Crystal record: Na2CdGeSe4 (I-42m)

This crystal was derived from K2CdGeSe4 (I-42m; itself a constructed crystal) by replacing K by Na.

How was it computed?
The geometry is from r2SCAN (our DFT code, 500 eV cutoff) under symmetry constraints. Single-point runs followed with the hybrid HSE06 (our DFT code). Values from PBEsol (our DFT code) and the machine-learned potential PET-OMat-S follow a separate relaxation.

Computing times, on virtual CPUs of a shared AMD EPYC server
Method | k-points | One run
r2SCAN (our DFT code) | 5×5×5 | 54 s on 1 CPU
PBEsol (our DFT code) | 5×5×5 | 29 s on 1 CPU
MGGAC (VASP) | 5×5×5 | not given
HSE06 (our DFT code) | 3×3×3 | 54 s on 1 CPU
PET-OMat-S | n/a | under 1 s on 1 CPU
One run is the wall time to compute the 8-atom cell from scratch, at fixed geometry with those k-points, plus any analysis of its bands, orbitals and charges, which differs between methods.

Where are the atoms?
The crystal is tetragonal (I-42m). Its primitive cell in extended XYZ format, in Å:
8
Lattice="-3.8013 3.8013 3.3779 3.8013 -3.8013 3.3779 3.8013 3.8013 -3.3779" pbc="T T T"
Na 3.801 0 0
Na 0 3.801 0
Ge 0 0 3.378
Se -1.333 1.333 1.933
Se 1.333 1.333 4.823
Se 1.333 -1.333 1.933
Se 2.468 2.468 1.445
Cd 0 0 0

Ge has 4 Se at 2.38 Å.

What does the calculation predict?
Property | Method and value
Band gap (eV) | r2SCAN gives 1.81, HSE06 gives 2.37, PBEsol gives 1.26
Formation energy (eV/atom) | r2SCAN gives −0.848, PBEsol gives −0.693, PET-OMat-S gives −0.707
Volume per atom (Å³) | r2SCAN gives 24.41, PBEsol gives 23.55, PET-OMat-S gives 25.23
Mean static permittivity | r2SCAN gives 15.5
Bulk modulus (GPa) | PBEsol gives 29, PET-OMat-S gives 22
Harmonic-mean electron mass (m_e) | r2SCAN gives 0.412, PBEsol gives 0.373
Harmonic-mean hole mass (m_e) | r2SCAN gives 0.94, PBEsol gives 0.89
Mean electronic permittivity | r2SCAN gives 5.87

In r2SCAN the gap is direct; the valence edge is mainly Se p; the conduction edge is mainly Se p and Ge s.

What is known of its stability?
At 0 K, r2SCAN finds no imaginary vibration at the zone centre.